Relaxed structures: BN on BiITe

In the stack, the two sheets are strained by up to about 3% to share a cell.

The stack (B21Bi7I7N21Te7), relaxed in r2SCAN+rVV10:
63
Lattice="11.4931 0 0 -5.7465 9.9533 0 0 0 21.4041" pbc="T T F"
I 4.926 0.948 6.995
I 0.821 2.37 6.995
I 8.209 3.792 6.995
I 4.105 5.213 6.995
I 0 6.635 6.995
I -4.105 8.058 6.995
I 3.284 9.479 6.995
Bi 0 0 9.077
Bi 7.389 1.422 9.077
Bi 3.283 2.843 9.076
Bi -0.82 4.265 9.076
Bi 6.567 5.688 9.076
Bi 2.463 7.11 9.076
Bi -1.643 8.531 9.075
Te 2.464 0.473 10.793
Te 9.851 1.896 10.793
Te 5.747 3.318 10.793
Te 1.64 4.74 10.793
Te -2.463 6.163 10.792
Te 4.926 7.584 10.793
Te 0.821 9.004 10.793
B 0.31 0.17 14.407
N 4.141 0.17 14.403
N 1.678 0.644 14.414
B 9.341 0.644 14.402
B 6.877 1.118 14.407
N 10.709 1.118 14.409
B 4.415 1.592 14.401
N 8.246 1.592 14.402
B 1.951 2.066 14.403
N 5.783 2.066 14.408
B -0.511 2.54 14.402
N 3.32 2.54 14.398
N 0.857 3.014 14.401
B 8.519 3.014 14.401
N -1.605 3.488 14.403
B 6.056 3.488 14.403
B 3.594 3.962 14.404
N 7.425 3.962 14.401
B 1.131 4.436 14.403
N 4.962 4.436 14.407
B -1.332 4.91 14.406
N 2.5 4.909 14.414
N 0.036 5.384 14.403
B 7.699 5.384 14.405
N -2.427 5.857 14.419
B 5.236 5.858 14.404
B 2.773 6.331 14.406
N 6.604 6.331 14.4
B 0.31 6.806 14.4
N 4.141 6.805 14.411
B -2.153 7.279 14.405
N 1.678 7.279 14.4
N -0.785 7.753 14.401
B 6.877 7.754 14.4
N -3.247 8.227 14.401
B 4.415 8.228 14.403
B 1.951 8.702 14.403
N 5.783 8.702 14.406
B -0.51 9.175 14.405
N 3.32 9.175 14.4
B -2.974 9.65 14.403
N 0.857 9.65 14.416
